Relaxed surfaces of NbAl2 (P63/mmc)

Miller indices refer to the conventional cell with roughly a = 5.2 Å, c = 8.4 Å. A slab's termination, or an adsorbate's site, needn't be the most stable one. Unless it was free, the lattice is the bulk crystal's, which may come from another functional.

A (11-20) slab with H added as an adsorbate (Al32HNb16), relaxed in RPBE with the first 26 atoms held:
49
Lattice="8.4189 0 0 0 8.9522 0 0 0 25.045" pbc="T T F"
Al 2.105 4.192 6.187
Al 6.314 4.76 6.187
Al 2.105 1.62 7.147
Al 6.314 7.333 7.147
Al 0 0 7.222
Al 4.209 0 7.222
Nb 4.657 3.04 7.628
Nb 7.971 3.04 7.628
Nb 0.448 5.912 7.628
Nb 3.762 5.912 7.628
Al 6.314 0.8 8.499
Al 2.105 8.152 8.499
Al 2.105 3.653 8.689
Al 6.314 5.299 8.689
Nb 0.508 1.51 9.96
Nb 3.701 1.51 9.96
Al 6.314 2.923 9.987
Al 2.105 6.029 9.987
Nb 4.718 7.442 9.96
Nb 7.911 7.442 9.96
Al 0 4.476 10.074
Al 4.209 4.476 10.074
Al 6.314 0.702 11.111
Al 2.105 8.25 11.111
Al 2.105 3.774 11.434
Al 6.314 5.178 11.434
Al 0.002 0.002 12.475
Al 4.214 8.947 12.469
Al 2.103 1.555 12.563
Nb 7.92 2.95 12.578
Nb 4.708 2.953 12.575
Nb 0.505 5.973 12.604
Nb 3.701 5.994 12.569
Al 6.323 7.397 12.568
Al 2.099 8.143 13.844
Al 6.324 0.824 13.855
Al 6.26 5.241 14.005
Al 2.118 3.682 14.07
Nb 3.765 1.429 14.914
Nb 0.449 1.469 14.93
Nb 4.663 7.521 14.904
Nb 7.981 7.432 14.968
Al 8.404 4.522 15.315
Al 2.188 6.097 15.328
Al 6.314 2.847 15.414
Al 4.233 4.459 15.376
H 7.695 5.963 16.214
Al 6.34 0.289 16.348
Al 2.105 8.643 16.351

A (11-20) slab with H added as an adsorbate (Al32HNb16), relaxed in RPBE with the first 26 atoms held:
49
Lattice="8.4189 0 0 0 8.9522 0 0 0 25.045" pbc="T T F"
Al 2.105 4.192 6.187
Al 6.314 4.76 6.187
Al 2.105 1.62 7.147
Al 6.314 7.333 7.147
Al 0 0 7.222
Al 4.209 0 7.222
Nb 4.657 3.04 7.628
Nb 7.971 3.04 7.628
Nb 0.448 5.912 7.628
Nb 3.762 5.912 7.628
Al 6.314 0.8 8.499
Al 2.105 8.152 8.499
Al 2.105 3.653 8.689
Al 6.314 5.299 8.689
Nb 0.508 1.51 9.96
Nb 3.701 1.51 9.96
Al 6.314 2.923 9.987
Al 2.105 6.029 9.987
Nb 4.718 7.442 9.96
Nb 7.911 7.442 9.96
Al 0 4.476 10.074
Al 4.209 4.476 10.074
Al 6.314 0.702 11.111
Al 2.105 8.25 11.111
Al 2.105 3.774 11.434
Al 6.314 5.178 11.434
Al 0.004 0.008 12.48
Al 4.207 0.003 12.476
Al 6.313 7.401 12.544
Al 2.109 1.556 12.557
Nb 4.718 2.963 12.585
Nb 7.902 2.967 12.562
Nb 0.5 5.998 12.584
Nb 3.701 6 12.577
Al 6.324 0.815 13.843
Al 2.11 8.136 13.863
Al 6.311 5.279 14.034
Al 2.08 3.661 14.054
Nb 3.791 1.43 14.931
Nb 4.668 7.507 14.925
Nb 7.978 7.468 14.881
Nb 0.413 1.39 15.058
Al 6.287 2.89 15.272
Al 4.196 4.486 15.302
Al 8.401 4.481 15.348
Al 2.103 6.089 15.388
Al 6.367 0.3 16.34
Al 2.191 8.635 16.372
H 7.897 1.244 16.755

A (11-20) slab with S added as an adsorbate (Al32Nb16S), relaxed in RPBE with the first 26 atoms held:
49
Lattice="8.4189 0 0 0 8.9522 0 0 0 25.045" pbc="T T F"
Al 2.105 4.192 6.187
Al 6.314 4.76 6.187
Al 2.105 1.62 7.147
Al 6.314 7.333 7.147
Al 0 0 7.222
Al 4.209 0 7.222
Nb 4.657 3.04 7.628
Nb 7.971 3.04 7.628
Nb 0.448 5.912 7.628
Nb 3.762 5.912 7.628
Al 6.314 0.8 8.499
Al 2.105 8.152 8.499
Al 2.105 3.653 8.689
Al 6.314 5.299 8.689
Nb 0.508 1.51 9.96
Nb 3.701 1.51 9.96
Al 6.314 2.923 9.987
Al 2.105 6.029 9.987
Nb 4.718 7.442 9.96
Nb 7.911 7.442 9.96
Al 0 4.476 10.074
Al 4.209 4.476 10.074
Al 6.314 0.702 11.111
Al 2.105 8.25 11.111
Al 2.105 3.774 11.434
Al 6.314 5.178 11.434
Al -0.001 0.003 12.476
Al 4.21 0.003 12.476
Al 2.105 1.549 12.581
Nb 4.717 2.965 12.577
Nb 7.911 2.964 12.577
Nb 0.508 5.99 12.59
Nb 3.702 5.99 12.59
Al 6.314 7.399 12.553
Al 6.314 0.821 13.863
Al 2.105 8.126 13.863
Al 2.105 3.696 13.998
Al 6.315 5.255 14.038
Nb 4.678 7.506 14.907
Nb 7.95 7.505 14.908
Nb 0.472 1.409 14.976
Nb 3.738 1.406 14.977
Al 4.218 4.44 15.3
Al 8.412 4.438 15.301
Al 6.314 2.831 15.436
Al 2.105 6 15.37
Al 6.315 0.253 16.382
Al 2.097 8.429 16.404
S 2.106 1.68 16.928

A (11-20) slab with S added as an adsorbate (Al32Nb16S), relaxed in RPBE with the first 26 atoms held:
49
Lattice="8.4189 0 0 0 8.9522 0 0 0 25.045" pbc="T T F"
Al 2.105 4.192 6.187
Al 6.314 4.76 6.187
Al 2.105 1.62 7.147
Al 6.314 7.333 7.147
Al 0 0 7.222
Al 4.209 0 7.222
Nb 4.657 3.04 7.628
Nb 7.971 3.04 7.628
Nb 0.448 5.912 7.628
Nb 3.762 5.912 7.628
Al 6.314 0.8 8.499
Al 2.105 8.152 8.499
Al 2.105 3.653 8.689
Al 6.314 5.299 8.689
Nb 0.508 1.51 9.96
Nb 3.701 1.51 9.96
Al 6.314 2.923 9.987
Al 2.105 6.029 9.987
Nb 4.718 7.442 9.96
Nb 7.911 7.442 9.96
Al 0 4.476 10.074
Al 4.209 4.476 10.074
Al 6.314 0.702 11.111
Al 2.105 8.25 11.111
Al 2.105 3.774 11.434
Al 6.314 5.178 11.434
Al 0 0 12.478
Al 4.209 0 12.484
Al 2.109 1.553 12.555
Nb 4.725 2.96 12.59
Nb 7.912 2.962 12.57
Nb 0.506 5.99 12.57
Nb 3.694 5.992 12.59
Al 6.31 7.399 12.555
Al 6.337 0.823 13.869
Al 2.083 8.13 13.869
Al 2.114 3.687 14.033
Al 6.305 5.266 14.033
Nb 0.503 1.455 14.941
Nb 3.762 1.459 14.917
Nb 4.657 7.494 14.917
Nb 7.917 7.497 14.94
Al 0 4.477 15.325
Al 6.327 2.874 15.364
Al 4.209 4.476 15.352
Al 2.093 6.078 15.365
Al 6.144 0.299 16.406
Al 2.277 8.653 16.406
S 0.001 8.951 17.095
